Relaxed point defects in W5N6 (P63/mcm)

Each is one defect in a periodic cell, named by the atoms that it adds and removes. Nearby atoms may have rearranged, and its site needn't be the most stable one. Unless it was free, the lattice is the bulk crystal's, which may come from another functional.

One interstitial He atom (HeN48W40), relaxed in r2SCAN with the lattice free:
89
Lattice="4.8786 8.4499 0 4.8785 -8.4499 0 0 0 -11.2432" pbc="T T T"
N 4.05 -7.015 -9.753
N 6.497 -5.619 -9.77
N 4.058 -4.211 -9.771
N 1.619 -2.804 -9.77
N 6.497 -2.804 -9.771
N 4.058 -1.395 -9.771
N 8.928 -1.409 -9.753
N 1.635 0.013 -9.753
N 6.496 0.013 -9.77
N 4.058 1.422 -9.771
N 6.497 2.83 -9.771
N 4.058 4.238 -9.771
W 4.871 -8.437 -8.425
W 4.871 -5.618 -8.432
W 2.431 -4.211 -8.434
W 7.31 -4.212 -8.434
W 4.871 -2.803 -8.435
W 2.433 -1.396 -8.432
W 7.309 -1.396 -8.432
W 4.871 0.013 -8.434
W 2.433 1.422 -8.432
W 7.309 1.423 -8.432
W 4.871 2.83 -8.435
W 4.871 5.645 -8.432
N 4.057 -7.027 -7.095
N 6.498 -5.618 -7.098
N 4.056 -4.21 -7.098
N 1.619 -2.805 -7.098
N 6.496 -2.805 -7.098
N 4.06 -1.395 -7.098
N 8.936 -1.396 -7.095
N 1.619 0.013 -7.095
N 6.495 0.013 -7.098
N 4.06 1.421 -7.098
N 6.496 2.832 -7.098
N 4.056 4.237 -7.098
W 4.871 -5.618 -5.626
W 4.871 -2.803 -5.626
W 2.433 -1.396 -5.626
W 7.308 -1.396 -5.626
W 2.433 1.423 -5.626
W 7.308 1.423 -5.626
W 4.871 2.83 -5.626
W 4.871 5.645 -5.626
N 5.684 -7.027 -4.158
N 3.244 -5.618 -4.154
N 5.685 -4.21 -4.154
N 3.245 -2.805 -4.154
N 8.122 -2.805 -4.154
N 0.806 -1.396 -4.158
N 5.682 -1.395 -4.154
N 3.246 0.013 -4.154
N 8.122 0.013 -4.158
N 5.682 1.421 -4.154
N 3.245 2.832 -4.154
N 5.685 4.237 -4.154
W 4.871 -8.437 -2.827
W 4.871 -5.618 -2.82
W 2.432 -4.212 -2.818
W 7.31 -4.211 -2.818
W 4.871 -2.803 -2.817
W 2.433 -1.396 -2.82
W 7.309 -1.396 -2.82
W 4.87 0.013 -2.818
W 2.433 1.423 -2.82
W 7.309 1.422 -2.82
W 4.871 2.83 -2.817
W 4.871 5.645 -2.82
N 5.692 -7.015 -1.499
N 3.244 -5.619 -1.482
N 5.684 -4.211 -1.481
N 3.245 -2.803 -1.481
N 8.123 -2.804 -1.482
N 0.813 -1.409 -1.499
N 5.684 -1.395 -1.481
N 3.246 0.013 -1.482
N 8.107 0.013 -1.499
N 5.684 1.422 -1.481
N 3.245 2.83 -1.481
N 5.684 4.238 -1.481
He 4.871 -8.437 -0.005
W 4.871 -5.612 -0.004
W 4.871 -2.803 -0.004
W 2.44 -1.4 -0.004
W 7.302 -1.399 -0.004
W 2.439 1.426 -0.004
W 7.303 1.426 -0.004
W 4.871 2.83 -0.004
W 4.871 5.637 -0.004
